Relaxed surfaces of Pt3BiSbSe2 (C2/m)

Miller indices refer to the conventional cell with roughly a = 12.1 Å, b = 8.7 Å, c = 8.4 Å, beta = 133.7°. A slab's termination, or an adsorbate's site, needn't be the most stable one. Unless it was free, the lattice is the bulk crystal's, which may come from another functional.

A (001) slab with H added as an adsorbate (Bi4HPt12Sb4Se8), relaxed in RPBE with the first 18 atoms held:
29
Lattice="7.5094 0 0 -2.3999 7.1156 0 0 0 24.8693" pbc="T T F"
Se 0.085 2.905 6.105
Se 2.383 6.107 6.105
Pt 6.034 1.06 6.624
Sb 3.806 2.659 6.707
Bi -1.478 6.454 7.328
Pt 3.777 0.079 8.143
Pt 1.496 2.26 8.072
Pt 6.241 3.512 8.143
Pt 3.446 4.976 8.072
Sb 0.986 4.684 9.363
Bi 6.236 0.914 9.519
Se 2.568 1.202 10.05
Se 4.791 4.298 10.05
Pt -1.397 6.395 10.28
Pt 1.111 4.594 12.089
Se -0.453 2.671 12.32
Se 2.433 6.691 12.32
Sb -1.272 6.305 13.006
Bi 3.253 3.056 13.16
Pt 3.377 0.152 14.296
Pt 0.736 1.631 14.267
Pt 6.044 3.869 14.295
Pt 3.8 5.9 14.268
Bi 1.202 4.529 15.337
Sb 5.784 1.24 15.452
Pt 3.507 2.875 16.105
Se 2.043 0.904 16.289
Se 4.907 4.893 16.289
H 6.099 1.013 17.158
